Relaxed structures from a DFT study of a free-standing 1.13 nm thick (110) film of MoSi2 (I4/mmm); 5 atomic layers, with 5.6 N atoms/nm² adsorbed in an ordered layer on the top face

They can include metastable forms, forms that only their symmetry keeps from distorting, and reference structures, such as a clean host or a free molecule. Many lattices were held, and may come from another functional.

A film (5 Mo, 1 N and 10 Si atoms), relaxed in PBEsol:
16
Lattice="4.5187 0 0 2.2478 3.9199 0 0 0 24.1" pbc="T T F"
Si 2.282 1.326 7.518
Si 4.478 2.598 7.516
Mo 4.516 0.002 7.6
Si 1.109 0.647 9.746
Si 5.653 3.279 9.745
Mo 3.381 1.963 9.789
Mo 4.516 0.005 12.021
Si 2.256 1.313 12.015
Si 4.505 2.616 12.015
Si 1.132 0.665 14.282
Mo 3.379 1.966 14.264
Si 5.626 3.268 14.283
Si 2.283 1.338 16.525
Si 4.467 2.603 16.525
Mo 4.51 0.01 16.857
N 4.503 0.01 18.535

A film (5 Mo, 1 N and 10 Si atoms), relaxed in PBEsol:
16
Lattice="4.5187 0 0 2.2478 3.9199 0 0 0 24.1" pbc="T T F"
Si 2.27 1.31 7.55
Si 4.465 2.581 7.55
Mo 6.751 3.906 7.645
Si 1.095 0.63 9.782
Mo 3.367 1.946 9.84
Si 5.64 3.262 9.782
Si 2.247 1.295 12.051
Si 4.488 2.596 12.051
Mo 6.751 3.906 12.079
Si 1.104 0.635 14.319
Mo 3.367 1.946 14.328
Si 5.631 3.256 14.319
Mo 6.751 3.906 16.486
Si 2.352 1.197 16.556
Si 4.383 2.695 16.556
N 5.627 1.946 17.504

A film (5 Mo, 1 N and 10 Si atoms), relaxed in r2SCAN:
16
Lattice="4.5187 0 0 2.2478 3.9199 0 0 0 24.1" pbc="T T F"
Si 2.268 1.309 7.537
Si 4.467 2.582 7.537
Mo 6.751 3.906 7.624
Si 1.094 0.629 9.771
Mo 3.367 1.946 9.825
Si 5.641 3.263 9.771
Si 2.248 1.296 12.051
Si 4.487 2.596 12.051
Mo 6.751 3.906 12.079
Si 1.104 0.633 14.329
Mo 3.367 1.946 14.341
Si 5.631 3.258 14.329
Mo 6.751 3.906 16.503
Si 2.353 1.194 16.576
Si 4.382 2.698 16.576
N 5.627 1.946 17.503

A film (5 Mo, 1 N and 10 Si atoms), relaxed in PBEsol:
16
Lattice="4.5187 0 0 2.2478 3.9199 0 0 0 24.1" pbc="T T F"
Mo 4.429 0.013 7.634
Si 2.192 1.335 7.563
Si 4.394 2.611 7.563
Si 1.021 0.66 9.789
Mo 3.292 1.975 9.821
Si 5.563 3.291 9.789
Mo 4.426 0.019 12.055
Si 2.168 1.33 12.064
Si 4.411 2.63 12.064
Si 1.017 0.699 14.322
Mo 3.275 2.005 14.299
Si 5.531 3.314 14.322
Mo 6.724 3.851 16.473
Si 2.242 1.231 16.644
Si 4.46 2.516 16.644
N 3.018 2.448 17.745

A film (5 Mo, 1 N and 10 Si atoms), relaxed in r2SCAN:
16
Lattice="4.5187 0 0 2.2478 3.9199 0 0 0 24.1" pbc="T T F"
Mo 4.416 0.035 7.608
Si 2.179 1.358 7.556
Si 4.381 2.633 7.556
Si 1.009 0.678 9.782
Mo 3.281 1.994 9.808
Si 5.553 3.31 9.782
Mo 4.417 0.033 12.051
Si 2.158 1.342 12.069
Si 4.406 2.644 12.069
Si 1.012 0.677 14.34
Mo 3.283 1.992 14.309
Si 5.553 3.307 14.34
Mo 4.42 0.028 16.502
Si 2.16 1.337 16.609
Si 4.409 2.64 16.609
N 3.278 2 17.8
